Relaxed structures: C2/c LaNbO4(22-1) on R-3m RbYS2(0001)

1 cell of LaNbO4(22-1) on 4 of RbYS2(0001), with [1-10] along [1-100]; the film is strained by +4.8% and +1.1% in the plane and −2.1% along its normal. The learned potential PET-MAD placed the film on the substrate, for up to three pairs of terminations. DFT then relaxed up to 6 Å on each side of the interface, with the rest of the substrate held and the rest of the film rigid, and the same atoms of each slab alone.

The interface (12 La, 12 Nb, 48 O, 12 Rb, 24 S and 12 Y atoms), relaxed in r2SCAN+rVV10:
120
Lattice="-6.0712 -3.5052 0 4.0475 -7.0104 0 0 0 57.6" pbc="T T F"
Rb -0.026 -7.026 7.29
Rb -2.05 -3.521 7.29
S 2.012 -8.184 9.338
S -0.012 -4.678 9.338
S -2.021 -8.174 9.362
S -4.044 -4.669 9.362
Y -0.023 -9.359 10.838
Y -2.047 -5.853 10.838
Y 2.036 -5.836 10.795
Y 0.012 -2.33 10.795
S 0.011 -7.001 12.302
S 4.03 -7.017 12.301
S -2.012 -3.495 12.302
S 2.007 -3.512 12.301
Rb -2.024 -8.179 14.611
Rb -4.047 -4.674 14.611
Rb 0 -4.674 14.611
Rb -2.024 -1.168 14.611
S -2.024 -5.842 16.943
S 2.024 -5.842 16.943
S -4.047 -2.337 16.943
S 0 -2.337 16.943
Y 0 -7.011 18.419
Y -2.024 -3.505 18.419
Y 2.024 -3.505 18.419
Y 0 0 18.419
S -2.024 -8.179 19.895
S -4.047 -4.674 19.895
S 0 -4.674 19.895
S -2.024 -1.168 19.895
Rb -2.024 -5.842 22.227
Rb 2.024 -5.842 22.227
Rb -4.047 -2.337 22.227
Rb 0 -2.337 22.227
S -4.051 -6.984 24.569
S -0.02 -7.014 24.572
S 4.04 -6.998 24.58
S -2.056 -3.489 24.578
Y 0.004 -4.651 26.027
Y -2.058 -8.182 26.077
Y 2.017 -8.155 26.068
Y -4.089 -4.664 26.079
S -2.035 -5.829 27.489
S 1.999 -5.823 27.515
S -0.022 -2.335 27.544
S -0.023 -9.312 27.578
Rb -2.065 -3.604 29.561
Rb -0.032 -6.826 29.653
O -1.711 -5.361 31.875
O 1.129 -6.584 32.775
O -3.972 -7.097 32.96
O -2.029 -9.782 33.158
Nb 2.364 -5.404 33.431
La 0.152 -8.732 33.594
Nb -1.932 -5.42 33.598
La 0.407 -1.961 33.584
O -3.556 -4.345 33.938
O -0.64 -4.141 34.173
O -1.407 -7.182 34.284
O -1.81 -1.293 34.83
O 2.113 -5.235 35.271
O -4.179 -2.501 35.84
O 0.93 -2.052 35.82
O -2.26 -5.427 36.183
Nb -3.804 -4.344 36.352
La 0.095 -4.503 36.508
La -2.019 -7.975 36.576
Nb 1.964 -8.098 36.675
O 0.391 -7.022 36.981
O 3.34 -6.973 37.189
O -1.733 -2.898 37.204
O 2.036 -3.898 37.891
O -4.075 -4.22 38.177
O -1.28 -8.18 38.865
O -0.31 -5.192 38.861
O 1.635 -8.117 39.112
Nb 0.07 -7.019 39.363
La -0.05 -0.112 39.523
La -2.169 -3.65 39.561
Nb 1.758 -3.754 39.721
O 0.194 -2.652 39.98
O -2.967 -6.095 40.223
O 2.143 -5.576 40.229
O -4.216 -3.043 40.906
O -0.208 -6.871 41.193
O -1.46 -3.82 41.88
O -0.49 -0.832 41.877
O 1.454 -3.758 42.127
Nb -0.11 -2.659 42.379
La -2.254 -6.268 42.538
La 1.698 -6.301 42.576
Nb -4.494 -2.899 42.737
O -2.01 -8.808 42.995
O 0.9 -8.746 43.238
O -4.109 -4.722 43.244
O -0.349 -5.694 43.922
O -0.388 -2.511 44.208
O -2.694 -7.019 44.88
O 2.367 -6.448 44.897
O -4.811 -2.885 45.126
Nb -2.342 -8.819 45.432
La -2.404 -1.946 45.52
La -4.52 -5.398 45.588
Nb -0.604 -5.562 45.748
O -2.154 -4.494 45.901
O -0.227 -7.4 46.274
O 0.722 -4.336 46.289
O -0.479 -1.193 46.813
O -2.605 -8.597 47.269
O -3.014 -2.734 47.821
O -3.778 -5.789 47.889
O -0.831 -5.537 48.151
La -0.507 -8.181 48.514
Nb -2.484 -4.51 48.489
La 1.261 -4.412 48.499
Nb -0.718 -1.001 48.654
O 1.645 -7.149 48.955
O -0.401 -2.798 49.161
O -5.571 -3.304 49.278
O -2.662 -4.611 50.205

The strained slab of C2/c LaNbO4(22-1) alone (12 La, 12 Nb and 48 O atoms), relaxed in r2SCAN+rVV10:
72
Lattice="-6.0712 -3.5052 0 4.0475 -7.0104 0 0 0 32" pbc="T T F"
O -1.803 -5.311 6.837
O 1.099 -6.582 7.776
O 2.046 -3.601 7.881
O -2.059 -9.785 8.064
Nb 2.341 -5.398 8.387
La 0.115 -8.718 8.531
Nb -1.964 -5.404 8.549
La 0.374 -1.974 8.549
O -3.598 -4.35 8.921
O -0.664 -4.128 9.135
O -1.457 -7.193 9.216
O -1.827 -1.295 9.775
O 2.104 -5.22 10.229
O -4.2 -2.497 10.79
O 0.901 -2.052 10.784
O -2.283 -5.42 11.145
Nb -3.828 -4.342 11.299
La -2.034 -7.966 11.522
La 0.077 -4.501 11.46
Nb 1.948 -8.094 11.619
O 0.374 -7.017 11.924
O 3.323 -6.97 12.134
O -1.749 -2.889 12.155
O 2.018 -3.889 12.84
O -4.093 -4.211 13.126
O -1.298 -8.171 13.814
O -0.328 -5.182 13.81
O 1.617 -8.108 14.061
Nb 0.052 -7.01 14.312
La -2.187 -3.641 14.509
La -0.068 -0.103 14.472
Nb 1.74 -3.744 14.67
O 0.176 -2.642 14.928
O -2.985 -6.086 15.171
O 2.125 -5.567 15.178
O -4.234 -3.034 15.855
O -0.226 -6.862 16.142
O -1.478 -3.811 16.829
O -0.508 -0.823 16.825
O 1.436 -3.748 17.076
Nb -0.128 -2.65 17.328
La -2.272 -6.259 17.487
La 1.68 -6.292 17.525
Nb -4.512 -2.89 17.686
O -2.028 -8.798 17.944
O 0.882 -8.737 18.187
O -4.127 -4.712 18.193
O -0.367 -5.685 18.87
O -0.406 -2.502 19.157
O -2.712 -7.01 19.829
O 2.349 -6.439 19.846
O -4.829 -2.876 20.075
Nb -2.36 -8.81 20.381
La -4.538 -5.389 20.537
La -2.422 -1.937 20.468
Nb -0.622 -5.553 20.697
O -2.172 -4.484 20.849
O -0.245 -7.391 21.223
O 0.704 -4.327 21.237
O -0.497 -1.184 21.761
O -2.623 -8.588 22.217
O -3.796 -5.779 22.838
O -3.032 -2.724 22.77
O -0.849 -5.527 23.099
Nb -2.502 -4.501 23.437
La 1.243 -4.402 23.448
La -0.525 -8.172 23.462
Nb -0.736 -0.991 23.603
O 1.627 -7.14 23.903
O -0.419 -2.788 24.109
O -5.589 -3.294 24.227
O -2.68 -4.601 25.153
